Relaxed structures from a DFT study of a Ga dangling bond (backed by two As and one O) near the interface of Al2O3 on cation-terminated In0.5Ga0.5As(001)

They can include metastable forms and reference structures, such as a clean host or a free molecule. Learned potentials proposed many of the starting structures, and made any amorphous part.

A reaction's end (Al58As48Ga28H3In28O99, net moment 1 μB), relaxed in r2SCAN:
264
Lattice="11.849 0 0 0 11.7451 0 0.4268 0.5867 31.418" pbc="T T T"
In 0.403 0.099 0.054
Ga 9.174 3.119 0.097
O 7.925 10.643 0.126
In 11.383 6.651 0.305
In 6.139 0.134 0.446
Ga 2.394 3.628 0.757
Ga 2.933 9.198 0.881
Ga 8.96 9.301 0.89
As 4.325 4.931 1.507
As 7.679 1.848 1.664
As 10.243 4.739 1.692
As 1.511 7.531 1.845
As 7.487 7.547 1.78
As 1.584 1.638 1.893
As 10.543 10.81 1.917
As 4.454 10.659 2.024
In 5.903 3.355 2.986
Ga 8.997 0.403 3.239
In 11.825 3.261 3.232
Ga 2.987 6.108 3.25
Ga 8.845 6.144 3.249
In 6.003 9.015 3.348
Ga 3.044 0.366 3.429
In 0.073 9.159 3.355
As 4.475 1.879 4.698
As 1.631 4.667 4.725
As 7.495 4.664 4.68
As 4.308 7.613 4.745
As 10.281 7.613 4.7
As 7.629 10.598 4.678
As 10.274 1.837 4.775
As 1.693 10.583 4.819
In 6.021 0.316 6.147
In 11.896 0.334 6.202
Ga 3.04 3.247 6.184
Ga 8.884 3.269 6.2
In 5.962 6.165 6.176
In 11.897 6.178 6.18
Ga 8.949 9.114 6.16
Ga 3.029 9.102 6.251
As 10.289 4.712 7.649
As 7.573 7.654 7.631
As 4.42 10.597 7.646
As 10.307 10.572 7.643
As 1.677 1.785 7.655
As 7.578 1.768 7.678
As 4.383 4.704 7.666
As 1.645 7.633 7.675
Ga 3.037 0.302 9.106
Ga 8.959 0.292 9.116
In 5.985 3.245 9.137
In 11.903 3.242 9.114
Ga 3.024 6.166 9.113
Ga 8.944 6.191 9.097
In 5.989 9.115 9.123
In 11.89 9.109 9.125
As 10.332 1.747 10.591
As 4.392 1.765 10.588
As 1.646 4.73 10.577
As 7.602 4.73 10.581
As 4.406 7.606 10.58
As 10.318 7.613 10.595
As 1.651 10.585 10.565
As 7.604 10.565 10.588
In 6.04 0.331 12.041
Ga 3.015 3.256 12.004
Ga 8.98 3.259 12.02
Ga 2.994 9.069 11.976
Ga 8.948 9.069 12.042
In 11.924 0.283 12.086
In 6.028 6.181 12.09
In 11.923 6.172 12.099
As 4.389 10.527 13.363
As 1.648 1.845 13.493
As 7.627 1.838 13.5
As 4.401 4.679 13.493
As 10.306 10.509 13.509
As 10.353 4.663 13.56
As 7.646 7.614 13.591
As 1.66 7.672 13.558
Ga 3.07 0.295 14.746
Ga 8.991 0.321 14.896
Ga 3.048 6.146 14.935
In 5.981 9.165 14.902
In 5.964 3.22 15.008
In 11.931 3.241 15.115
Ga 9.012 6.088 15.07
In 11.803 9.016 15.072
As 1.613 10.72 16.207
As 4.507 1.483 16.324
As 7.47 10.781 16.309
As 4.5 7.581 16.38
As 10.377 1.6 16.502
As 7.643 4.559 16.529
As 1.777 4.729 16.49
As 10.385 7.451 16.685
Ga 2.906 9.072 17.403
Ga 8.769 9.128 17.495
Ga 3.087 2.925 17.614
In 6.421 6.464 17.788
In 0.439 0.497 18.016
Ga 8.89 2.844 17.999
O 1.542 8.014 18.151
In 6.105 0.407 18.268
In 0.503 6.203 18.303
O 7.39 8.178 18.386
O 1.647 2.131 18.573
O 7.882 1.502 18.914
O 4.362 3.341 18.931
H 9.65 3.738 19.016
O 2.833 10.034 19.087
O 8.774 10.172 19.124
O 3.41 6.035 19.507
O 4.36 0.706 19.582
Al 1.384 8.993 19.59
O 5.752 10.254 19.675
O 0.778 4.633 19.757
Al 4.616 4.846 19.775
O 6.105 5.839 19.785
Al 7.246 9.308 19.758
O 11.53 9.336 19.833
O 11.7 11.76 19.949
Al 1.193 2.962 20.058
Al 10.228 10.643 20.12
Al 4.072 10.793 20.135
O 11.837 6.964 20.47
Al 4.415 2.253 20.554
Al 8.063 1.472 20.73
O 11.507 2.503 20.795
O 6.32 2.201 20.88
O 2.309 8.325 20.948
Al 3.151 6.823 20.994
O 9.623 0.491 21.107
O 2.642 2.933 21.08
Al 0.522 5.518 21.241
O 7.241 8.214 21.19
Al 11.049 8.344 21.334
O 4.802 4.027 21.361
Al 6.247 6.717 21.354
O 9.634 9.551 21.418
O 8.614 3.097 21.483
Al 11.466 0.848 21.621
O 3.239 10.616 21.797
Al 10.344 3.289 21.919
Al 6.757 3.687 21.887
O 7.391 11.916 21.896
O 2.183 5.666 21.993
O 4.603 6.933 21.99
O 4.354 1.202 22.144
O 11.022 4.906 22.218
O 6.984 5.433 22.338
O 1.297 0.918 22.363
Al 3.126 4.076 22.427
O 9.943 7.388 22.465
Al 8.538 8.549 22.489
O 0.382 9.048 22.519
Al 2.2 9.247 22.473
Al 6.035 1.088 22.578
Al 9.023 11.475 22.79
Al 2.925 12.114 22.785
O 10.906 11.438 23.03
O 11.059 2.306 23.219
O 6.569 2.694 23.338
Al 10.347 6.022 23.473
O 1.654 3.741 23.598
O 2.92 8.089 23.638
O 4.208 4.738 23.696
O 8.583 9.952 23.668
Al 1.091 2.054 23.765
Al 3.847 6.549 23.797
O 7.643 7.666 23.82
Al 11.846 10.215 23.817
O 8.874 1.156 23.93
Al 7.361 5.958 24.017
O 1.827 10.319 24.075
O 9.021 5.144 24.202
O 6.202 0.456 24.347
O 2.856 1.289 24.323
O 11.811 6.343 24.44
Al 7.369 1.77 24.583
Al 1.242 5.09 24.733
O 5.301 6.779 24.759
Al 10.367 1.646 24.861
Al 8.206 8.914 25.089
Al 2.436 8.969 25.104
O 12.144 1.411 25.194
Al 5.098 4.681 25.244
O 6.866 4.776 25.231
O 11.057 9.524 25.229
O 2.688 5.921 25.267
O 6.378 9.522 25.369
O 9.513 7.533 25.543
Al 8.61 4.112 25.675
Al 11.448 7.745 25.705
Al 3.754 1.455 25.837
O 10.306 3.324 25.756
Al 6.113 11.207 25.812
Al 5.42 8.144 25.899
O 4.7 3.013 25.971
O 7.884 2.5 26.053
O 1.284 8.29 26.221
O 3.759 8.752 26.227
O 9.807 12.205 26.234
O 1.097 4.277 26.31
O 4.62 11.801 26.52
O 8.616 9.675 26.683
Al 10.318 10.471 26.688
Al 0.781 1.01 26.802
O 4.595 5.338 26.932
Al 2.67 5.09 27.035
O 12.145 11.138 27.04
O 2.439 1.471 27.069
Al 11.475 3.645 27.082
O 11.184 6.549 27.062
Al 9.42 6.636 27.056
O 6.605 7.469 27.077
O 8.805 5.007 27.214
O 6.99 12.023 27.162
Al 8.519 1.213 27.32
Al 2.635 8.076 27.61
Al 4.933 3.638 27.726
O 11.632 2.046 27.849
O 1.953 6.428 28.001
Al 7.634 8.827 28.026
Al 5.665 6.317 28.145
O 3.174 3.772 28.212
O 10.836 9.44 28.211
Al 5.469 12 28.334
O 4.199 7.541 28.415
O 6.03 9.728 28.412
O 4.974 2.068 28.533
O 8.955 2.597 28.471
O 6.368 4.562 28.46
Al 12.138 6.195 28.476
O 8.884 7.452 28.455
Al 12.233 10.399 28.61
Al 3.091 1.912 28.69
Al 8.137 4.152 28.662
O 11.818 4.468 28.689
O 1.977 9.504 28.703
O 9.278 11.992 28.778
O 3.738 11.872 29.103
Al 10.555 1.429 29.174
Al 5.213 8.555 29.441
Al 9.989 8.471 29.463
O 8.419 9.484 29.515
O 6.24 7.121 29.725
O 11.443 7.184 29.695
O 11.782 11.777 29.681
Al 3.038 10.463 29.77
Al 8.119 11.153 29.8
O 6.562 12.005 29.81
O 1.844 2.14 29.954
Al 0.706 3.509 30.023
H 5.068 2.276 30.157
O 8.573 4.677 30.297
O 10.978 2.628 30.567
O 4.192 9.376 30.596
O 1.449 4.697 31.089
O 4.933 2.331 31.155
O 10.428 8.831 31.188
H 4.112 1.84 31.316
O 2.178 10.831 31.256
In 7.138 6.151 31.365

A reaction's end (Al58As48Ga28H3In28O99, net moment 1 μB), relaxed in r2SCAN:
264
Lattice="11.849 0 0 0 11.7451 0 0.4268 0.5867 31.418" pbc="T T T"
In 0.432 0.108 0.041
Ga 9.171 3.116 0.104
O 7.915 10.656 0.13
In 11.382 6.663 0.306
In 6.116 0.168 0.422
Ga 2.41 3.572 0.733
Ga 2.932 9.202 0.878
Ga 8.963 9.321 0.887
As 4.33 4.91 1.505
As 7.688 1.839 1.68
As 10.248 4.743 1.69
As 1.517 7.529 1.846
As 7.5 7.559 1.786
As 1.581 1.63 1.9
As 10.554 10.819 1.91
As 4.449 10.682 2.001
In 5.918 3.352 3.012
Ga 9.009 0.397 3.248
In 11.826 3.256 3.225
Ga 2.981 6.097 3.248
Ga 8.855 6.145 3.25
In 5.992 9.034 3.328
Ga 3.046 0.369 3.425
In 0.076 9.164 3.351
As 4.476 1.876 4.705
As 1.628 4.661 4.726
As 7.505 4.673 4.689
As 4.311 7.615 4.729
As 10.287 7.617 4.7
As 7.629 10.594 4.676
As 10.278 1.84 4.78
As 1.698 10.584 4.818
In 6.024 0.313 6.149
In 11.901 0.334 6.202
Ga 3.042 3.247 6.187
Ga 8.889 3.268 6.206
In 5.962 6.174 6.173
In 11.9 6.178 6.179
Ga 3.031 9.099 6.245
Ga 8.949 9.113 6.159
As 7.575 7.655 7.632
As 4.421 10.593 7.645
As 10.308 10.573 7.641
As 1.68 1.784 7.658
As 7.579 1.768 7.679
As 4.386 4.708 7.663
As 10.293 4.713 7.651
As 1.649 7.634 7.674
Ga 3.039 0.3 9.106
Ga 8.961 0.291 9.116
In 5.986 3.247 9.135
In 11.905 3.241 9.116
Ga 3.026 6.167 9.112
Ga 8.946 6.191 9.097
In 5.991 9.116 9.125
In 11.891 9.11 9.123
As 10.333 1.746 10.591
As 4.394 1.766 10.586
As 1.648 4.73 10.578
As 7.603 4.73 10.581
As 4.407 7.605 10.581
As 10.32 7.614 10.594
As 1.652 10.584 10.564
As 7.606 10.566 10.589
In 6.041 0.332 12.04
Ga 3.016 3.255 12.004
Ga 8.981 3.259 12.02
Ga 2.995 9.068 11.976
Ga 8.95 9.069 12.042
In 11.925 0.282 12.086
In 6.029 6.18 12.091
In 11.925 6.172 12.099
As 4.39 10.527 13.362
As 1.65 1.844 13.493
As 7.628 1.838 13.5
As 4.402 4.678 13.493
As 10.307 10.508 13.509
As 10.354 4.663 13.56
As 7.647 7.614 13.591
As 1.661 7.671 13.558
Ga 3.071 0.294 14.746
Ga 8.991 0.32 14.895
Ga 3.049 6.145 14.935
In 5.982 9.165 14.902
In 5.964 3.219 15.008
In 11.931 3.24 15.114
Ga 9.013 6.087 15.07
In 11.803 9.015 15.072
As 1.614 10.718 16.207
As 4.507 1.482 16.324
As 7.47 10.781 16.309
As 4.501 7.58 16.38
As 10.378 1.599 16.501
As 7.645 4.557 16.529
As 1.777 4.728 16.49
As 10.385 7.45 16.685
Ga 2.907 9.071 17.403
Ga 8.77 9.127 17.494
Ga 3.086 2.923 17.614
In 6.422 6.463 17.788
In 0.438 0.495 18.015
Ga 8.891 2.843 17.999
O 1.542 8.012 18.151
In 6.105 0.406 18.27
In 0.503 6.202 18.303
O 7.391 8.178 18.385
O 1.646 2.129 18.573
O 7.883 1.501 18.914
O 4.36 3.339 18.93
H 9.653 3.735 19.015
O 2.834 10.032 19.087
O 8.775 10.171 19.124
O 3.408 6.032 19.506
O 4.359 0.705 19.584
Al 1.385 8.992 19.59
O 5.752 10.253 19.675
O 0.775 4.63 19.756
Al 4.615 4.844 19.774
O 6.104 5.838 19.784
Al 7.247 9.307 19.758
O 11.531 9.334 19.834
O 11.701 11.758 19.949
Al 1.192 2.96 20.059
Al 10.229 10.641 20.121
Al 4.072 10.791 20.136
O 11.835 6.961 20.47
Al 4.413 2.251 20.554
Al 8.064 1.47 20.73
O 11.507 2.5 20.799
O 6.319 2.199 20.88
O 2.308 8.323 20.948
Al 3.149 6.821 20.993
O 9.624 0.489 21.108
O 2.641 2.932 21.08
Al 0.52 5.515 21.241
O 7.241 8.212 21.19
Al 11.049 8.341 21.334
O 4.801 4.025 21.36
Al 6.246 6.715 21.353
O 9.634 9.547 21.417
O 8.614 3.094 21.484
Al 11.468 0.845 21.622
O 3.239 10.615 21.798
Al 10.344 3.285 21.922
Al 6.757 3.685 21.886
O 7.392 11.915 21.896
O 2.182 5.663 21.992
O 4.601 6.932 21.989
O 4.353 1.202 22.146
O 11.021 4.903 22.219
O 6.983 5.431 22.337
O 1.297 0.917 22.367
Al 3.123 4.074 22.426
O 9.944 7.386 22.467
Al 8.539 8.546 22.488
O 0.381 9.046 22.52
Al 2.2 9.246 22.474
Al 6.035 1.088 22.576
Al 9.024 11.474 22.791
Al 2.925 12.112 22.789
O 10.906 11.435 23.031
O 11.06 2.305 23.224
O 6.569 2.692 23.338
Al 10.347 6.019 23.475
O 1.655 3.739 23.6
O 2.919 8.087 23.639
O 4.207 4.738 23.692
O 8.584 9.95 23.667
Al 1.091 2.052 23.77
Al 3.845 6.547 23.795
O 7.643 7.663 23.819
Al 11.845 10.212 23.818
O 8.875 1.155 23.931
Al 7.359 5.956 24.016
O 1.827 10.317 24.076
O 9.019 5.141 24.204
O 2.853 1.285 24.329
O 6.204 12.198 24.342
O 11.81 6.338 24.443
Al 7.369 1.768 24.582
Al 1.243 5.086 24.738
O 5.3 6.776 24.757
Al 10.367 1.646 24.867
Al 8.206 8.912 25.087
Al 2.435 8.966 25.104
O 12.145 1.415 25.203
Al 5.094 4.681 25.24
O 6.863 4.775 25.231
O 11.057 9.523 25.231
O 2.689 5.917 25.27
O 6.378 9.518 25.364
O 9.512 7.531 25.543
Al 8.606 4.112 25.678
Al 11.447 7.742 25.706
Al 3.749 1.451 25.845
O 10.303 3.326 25.76
Al 6.113 11.204 25.804
Al 5.419 8.142 25.897
O 4.693 3.013 25.964
O 7.88 2.499 26.052
O 1.282 8.286 26.221
O 3.758 8.747 26.227
O 9.805 12.204 26.236
O 1.099 4.273 26.316
O 4.617 11.792 26.513
O 8.615 9.673 26.682
Al 10.318 10.471 26.689
Al 0.785 1.013 26.812
O 4.597 5.335 26.932
Al 2.671 5.084 27.043
O 12.145 11.139 27.043
O 2.444 1.472 27.085
Al 11.473 3.643 27.085
O 11.181 6.549 27.064
Al 9.417 6.636 27.057
O 6.601 7.468 27.079
O 8.795 5.01 27.217
O 6.99 12.016 27.154
Al 8.514 1.211 27.321
Al 2.632 8.072 27.61
Al 4.931 3.632 27.714
O 11.625 2.045 27.853
O 1.951 6.425 28.003
Al 7.63 8.83 28.023
Al 5.661 6.317 28.147
O 3.184 3.77 28.225
O 10.832 9.441 28.212
Al 5.467 11.975 28.325
O 4.196 7.536 28.416
O 6.019 9.734 28.4
O 4.985 2.057 28.513
O 8.943 2.596 28.473
O 6.358 4.556 28.476
Al 12.134 6.196 28.478
O 8.881 7.454 28.456
Al 12.232 10.398 28.612
Al 3.104 1.902 28.718
Al 8.134 4.153 28.666
O 11.812 4.469 28.69
O 1.975 9.499 28.7
O 9.274 11.991 28.781
O 3.74 11.864 29.101
Al 10.555 1.423 29.18
Al 5.21 8.559 29.435
Al 9.985 8.475 29.463
O 8.409 9.485 29.516
O 6.243 7.132 29.722
O 11.439 7.186 29.696
O 11.778 11.773 29.685
Al 3.036 10.459 29.768
Al 8.116 11.155 29.806
O 6.555 11.994 29.802
O 1.825 2.135 29.947
H 5.258 2.392 30.021
Al 0.698 3.507 30.023
O 8.559 4.67 30.307
O 10.969 2.629 30.569
O 4.193 9.375 30.595
O 5.266 2.585 31.02
H 5.756 3.412 31.127
O 1.46 4.682 31.088
O 10.424 8.839 31.185
O 2.162 10.808 31.249
In 7.151 6.194 31.374

A reaction's end (Al58As48Ga28H3In28O99, net moment 1 μB), relaxed in r2SCAN:
264
Lattice="11.849 0 0 0 11.7451 0 0.4268 0.5867 31.418" pbc="T T T"
Ga 9.161 3.113 0.088
O 7.81 10.641 0.166
In 0.251 11.66 0.19
In 11.36 6.704 0.316
In 5.966 0.264 0.37
Ga 2.918 9.175 0.874
Ga 8.836 9.269 0.888
H 3.552 4.071 1.274
As 7.643 1.841 1.636
As 10.257 4.739 1.657
As 4.579 5.1 1.742
As 7.445 7.488 1.805
As 1.535 1.512 1.912
As 1.527 7.497 1.859
As 4.442 10.653 1.989
As 10.427 10.695 1.994
In 0.051 3.285 3.129
In 6.012 3.359 3.11
Ga 8.961 0.421 3.255
Ga 8.872 6.131 3.254
In 6.01 9.045 3.334
Ga 3.035 0.306 3.418
Ga 3.015 6.148 3.351
In 0.097 9.119 3.386
As 4.461 1.855 4.683
As 10.31 1.881 4.717
As 1.638 4.653 4.727
As 10.286 7.598 4.721
As 7.621 10.609 4.699
As 7.571 4.68 4.758
As 4.33 7.676 4.792
As 1.691 10.57 4.851
In 6.007 0.324 6.162
In 11.882 0.355 6.178
Ga 3.05 3.233 6.182
Ga 8.949 3.258 6.227
In 5.975 6.183 6.191
In 11.905 6.157 6.19
Ga 8.954 9.118 6.167
Ga 3.033 9.122 6.301
As 7.586 7.662 7.648
As 10.315 10.583 7.637
As 1.678 1.78 7.653
As 7.595 1.768 7.674
As 4.392 4.702 7.658
As 10.319 4.707 7.687
As 1.649 7.624 7.685
As 4.425 10.613 7.683
Ga 3.036 0.315 9.122
Ga 8.963 0.29 9.117
In 6.001 3.25 9.129
In 11.929 3.234 9.136
Ga 3.033 6.161 9.115
Ga 8.956 6.193 9.109
In 5.999 9.119 9.139
In 11.895 9.114 9.121
As 10.337 1.745 10.595
As 4.401 1.779 10.589
As 1.662 4.732 10.59
As 7.607 4.733 10.585
As 4.41 7.604 10.583
As 10.326 7.623 10.599
As 1.652 10.587 10.568
As 7.612 10.57 10.597
In 6.043 0.339 12.04
Ga 3.029 3.262 12.014
Ga 8.986 3.261 12.02
Ga 2.997 9.07 11.975
Ga 8.954 9.073 12.048
In 11.925 0.282 12.091
In 6.033 6.183 12.093
In 11.93 6.177 12.099
As 4.393 10.531 13.358
As 1.654 1.847 13.49
As 7.631 1.844 13.5
As 4.409 4.686 13.501
As 10.309 10.511 13.515
As 10.357 4.667 13.557
As 7.65 7.617 13.592
As 1.664 7.676 13.559
Ga 3.073 0.297 14.741
Ga 8.992 0.326 14.894
Ga 3.051 6.152 14.934
In 5.982 9.169 14.899
In 5.969 3.224 15.01
In 11.934 3.244 15.108
Ga 9.016 6.09 15.067
In 11.805 9.018 15.073
As 1.615 10.724 16.202
As 4.507 1.487 16.319
As 7.469 10.787 16.304
As 4.501 7.587 16.378
As 10.379 1.606 16.497
As 7.649 4.563 16.527
As 1.776 4.734 16.485
As 10.383 7.456 16.683
Ga 2.905 9.076 17.398
Ga 8.768 9.134 17.489
Ga 3.082 2.929 17.604
In 6.423 6.469 17.779
In 0.437 0.499 18.009
Ga 8.894 2.85 17.994
O 1.538 8.019 18.143
In 6.103 0.414 18.261
In 0.497 6.208 18.293
O 7.388 8.185 18.379
O 1.643 2.135 18.566
O 7.884 1.506 18.904
O 4.356 3.347 18.92
H 9.655 3.74 19.013
O 2.828 10.039 19.081
O 8.77 10.179 19.119
O 3.402 6.041 19.497
O 4.353 0.712 19.572
Al 1.378 8.999 19.581
O 0.771 4.637 19.746
Al 7.241 9.316 19.75
O 5.746 10.261 19.668
Al 4.61 4.853 19.763
O 6.098 5.848 19.774
O 11.523 9.34 19.825
O 11.697 11.764 19.942
Al 1.186 2.967 20.049
Al 10.224 10.648 20.113
Al 4.066 10.799 20.127
Al 4.409 2.26 20.541
O 11.829 6.969 20.461
Al 8.062 1.476 20.719
O 11.501 2.508 20.79
O 6.317 2.203 20.866
O 2.299 8.332 20.942
Al 3.144 6.831 20.982
O 9.622 0.496 21.102
O 2.635 2.94 21.07
Al 0.516 5.523 21.23
O 7.237 8.221 21.181
O 4.8 4.03 21.347
Al 6.24 6.725 21.343
Al 11.043 8.348 21.326
O 9.63 9.558 21.414
O 8.61 3.1 21.473
Al 11.459 0.853 21.614
O 3.23 10.624 21.788
Al 10.339 3.293 21.912
Al 6.751 3.69 21.87
O 7.389 11.919 21.882
O 2.176 5.673 21.981
O 4.596 6.946 21.978
O 4.349 1.21 22.13
O 11.019 4.91 22.209
O 6.981 5.437 22.32
O 1.286 0.925 22.355
Al 3.115 4.084 22.415
O 9.937 7.391 22.457
Al 8.532 8.552 22.48
O 0.372 9.053 22.513
Al 2.19 9.256 22.466
Al 6.032 1.094 22.557
Al 9.017 11.475 22.783
Al 2.918 12.126 22.769
O 10.898 11.445 23.031
O 11.049 2.31 23.215
O 6.568 2.698 23.321
Al 10.346 6.025 23.464
O 1.644 3.748 23.59
O 2.908 8.098 23.631
O 4.198 4.756 23.671
O 8.576 9.953 23.662
Al 1.084 2.059 23.76
Al 3.832 6.559 23.781
O 7.634 7.665 23.806
Al 11.837 10.218 23.813
O 8.864 1.15 23.933
Al 7.371 5.955 23.995
O 1.816 10.326 24.07
O 9.022 5.138 24.187
O 6.196 0.457 24.319
O 2.842 1.3 24.305
O 11.803 6.345 24.439
Al 7.356 1.774 24.572
Al 1.235 5.091 24.732
O 5.28 6.781 24.755
Al 10.358 1.645 24.855
Al 8.196 8.912 25.08
Al 2.429 8.979 25.097
O 12.135 1.424 25.197
Al 5.086 4.711 25.22
O 6.86 4.787 25.214
O 11.05 9.532 25.229
O 2.681 5.919 25.263
O 6.371 9.516 25.353
O 9.501 7.535 25.531
Al 8.596 4.115 25.664
Al 11.441 7.75 25.698
Al 3.754 1.464 25.811
O 10.289 3.317 25.75
Al 6.102 11.203 25.777
O 4.686 3.032 25.918
Al 5.408 8.145 25.893
O 7.862 2.504 26.045
O 1.276 8.294 26.212
O 3.75 8.758 26.219
O 9.807 12.214 26.248
O 1.082 4.278 26.309
O 4.606 11.791 26.473
O 8.609 9.677 26.675
Al 10.309 10.473 26.687
Al 0.781 1.02 26.801
O 4.59 5.343 26.919
Al 2.666 5.085 27.034
O 12.134 11.152 27.047
O 2.441 1.468 27.05
Al 11.451 3.65 27.068
Al 9.407 6.649 27.051
O 11.172 6.579 27.064
O 6.596 7.477 27.073
O 6.981 12.006 27.131
O 8.8 5.015 27.198
Al 8.497 1.206 27.312
Al 2.623 8.075 27.6
Al 4.939 3.63 27.677
O 11.665 2.068 27.887
O 1.94 6.425 27.994
Al 7.622 8.844 28.021
Al 5.656 6.314 28.132
O 3.187 3.759 28.195
O 10.819 9.457 28.216
Al 5.46 11.993 28.296
O 4.981 2.043 28.424
O 8.964 2.594 28.439
O 6.366 4.555 28.435
O 4.188 7.543 28.398
O 6.019 9.739 28.412
Al 12.122 6.211 28.476
O 8.871 7.465 28.454
Al 8.133 4.143 28.637
Al 12.227 10.402 28.61
Al 3.149 1.865 28.654
O 11.748 4.49 28.666
O 1.963 9.5 28.694
O 9.238 11.991 28.801
O 3.738 11.844 29.065
Al 10.526 1.417 29.167
Al 5.199 8.555 29.43
Al 9.97 8.488 29.464
O 8.396 9.499 29.52
O 6.22 7.116 29.715
O 11.446 7.212 29.7
O 11.776 11.781 29.692
Al 3.024 10.459 29.764
Al 8.074 11.164 29.836
O 6.53 12.049 29.786
Al 0.631 3.455 29.932
O 1.918 2.138 29.958
H 4.934 2.685 30.21
O 8.572 4.659 30.271
O 10.944 2.602 30.549
O 4.18 9.373 30.588
O 1.568 4.474 31.002
O 4.644 2.692 31.142
O 10.381 8.846 31.194
O 2.138 10.781 31.247
In 7.163 6.144 31.324
Ga 2.86 3.211 31.412
